Relaxed surfaces of VIrRu2 (Cmcm)

Miller indices refer to the conventional cell with roughly a = 5.4 Å, b = 9.3 Å, c = 4.3 Å. A slab's termination, or an adsorbate's site, needn't be the most stable one. Unless it was free, the lattice is the bulk crystal's, which may come from another functional.

A (001) slab (6 Ir, 12 Ru and 6 V atoms), relaxed in r2SCAN:
24
Lattice="5.4213 0 0 -2.7107 4.6979 0 0 0 25.2128" pbc="T T F"
Ru 1.373 0.779 7.333
Ru 4.048 0.779 7.333
Ir 2.711 3.113 7.321
V 0 3.159 7.455
V 2.711 1.533 9.322
Ir 0 1.606 9.406
Ru -1.304 3.94 9.375
Ru 1.304 3.94 9.375
Ru 1.39 0.77 11.542
Ru 4.032 0.77 11.542
Ir 2.711 3.122 11.498
V 0 3.171 11.671
V 2.711 1.527 13.542
Ir 0 1.576 13.715
Ru -1.321 3.928 13.671
Ru 1.321 3.928 13.671
Ru 1.406 0.758 15.838
Ru 4.015 0.758 15.838
Ir 2.711 3.092 15.807
V 0 3.165 15.891
V 2.711 1.538 17.758
Ir 0 1.585 17.892
Ru -1.337 3.919 17.88
Ru 1.337 3.919 17.88

A (110) slab (6 Ir, 12 Ru and 6 V atoms), relaxed in r2SCAN:
24
Lattice="4.2611 0 0 0 5.4238 0 0 0 27.0644" pbc="T T F"
Ru 3.196 1.393 7.406
Ir 3.196 4.084 7.392
Ru 1.065 2.645 8.043
V 1.065 5.42 8.184
Ru 3.196 0.058 9.599
V 3.196 2.69 9.61
Ru 1.065 1.366 10.337
Ir 1.065 4.059 10.379
Ir 3.196 1.368 11.977
Ru 3.196 4.064 12.02
V 1.065 2.732 12.797
Ru 1.065 5.386 12.764
Ru 3.196 2.752 14.301
V 3.196 5.406 14.267
Ru 1.065 4.074 15.044
Ir 1.065 1.346 15.087
Ru 3.196 1.349 16.727
Ir 3.196 4.079 16.685
V 1.065 0.024 17.454
Ru 1.065 2.656 17.465
V 3.196 2.718 18.88
Ru 3.196 0.069 19.021
Ru 1.065 1.321 19.659
Ir 1.065 4.054 19.673

A (010) slab (6 Ir, 12 Ru and 6 V atoms, net moment 0.2 μB), relaxed in r2SCAN:
24
Lattice="4.2611 0 0 0 5.4213 0 0 0 27.1292" pbc="T T F"
Ru 1.065 1.353 7.422
Ru 1.065 4.069 7.422
Ir 3.196 0 8.074
V 3.196 2.711 8.234
V 1.065 0 9.638
Ir 1.065 2.711 9.641
Ru 3.196 1.327 10.426
Ru 3.196 4.094 10.426
Ru 1.065 1.321 12.003
Ru 1.065 4.1 12.003
V 3.196 0 12.818
Ir 3.196 2.711 12.781
Ir 1.065 0 14.348
V 1.065 2.711 14.311
Ru 3.196 1.389 15.127
Ru 3.196 4.032 15.127
Ru 1.065 1.383 16.703
Ru 1.065 4.038 16.703
Ir 3.196 0 17.488
V 3.196 2.711 17.491
V 1.065 0 18.896
Ir 1.065 2.711 19.055
Ru 3.196 1.358 19.708
Ru 3.196 4.063 19.708

A (041) slab (10 Ir, 20 Ru and 10 V atoms, net moment 1 μB), relaxed in r2SCAN:
40
Lattice="5.4213 0 0 -2.7107 9.7313 0 0 0 23.1847" pbc="T T F"
Ir 2.711 0.613 7.394
Ru -1.208 5.388 7.378
Ru 1.208 5.388 7.378
V 0 0.545 7.504
Ru 1.345 2.8 7.686
Ru 4.077 2.8 7.686
Ir 2.711 7.553 7.653
V 0 7.856 7.784
Ir 2.711 4.269 9.362
Ru -1.346 9.136 9.36
Ru 1.346 9.136 9.36
V 0 4.32 9.457
Ru -1.302 6.51 9.647
Ru 1.302 6.51 9.647
V 2.711 1.633 9.694
Ir 0 1.692 9.686
Ru 1.379 3.178 11.423
Ru 4.042 3.178 11.423
Ir 2.711 8.019 11.416
V 0 8.065 11.454
V 2.711 5.398 11.73
Ru 1.379 0.553 11.761
Ru 4.042 0.553 11.761
Ir 0 5.444 11.769
Ir 0 2.04 13.498
V 2.711 2.099 13.491
Ru -1.409 6.953 13.537
Ru 1.409 6.953 13.537
V 2.711 9.143 13.728
Ru 1.365 4.327 13.824
Ru 4.057 4.327 13.824
Ir 0 9.194 13.823
V 2.711 5.607 15.4
Ru 1.345 0.931 15.499
Ru 4.077 0.931 15.499
Ir 0 5.91 15.532
V 0 3.187 15.681
Ir 2.711 3.118 15.79
Ru -1.503 8.075 15.807
Ru 1.503 8.075 15.807
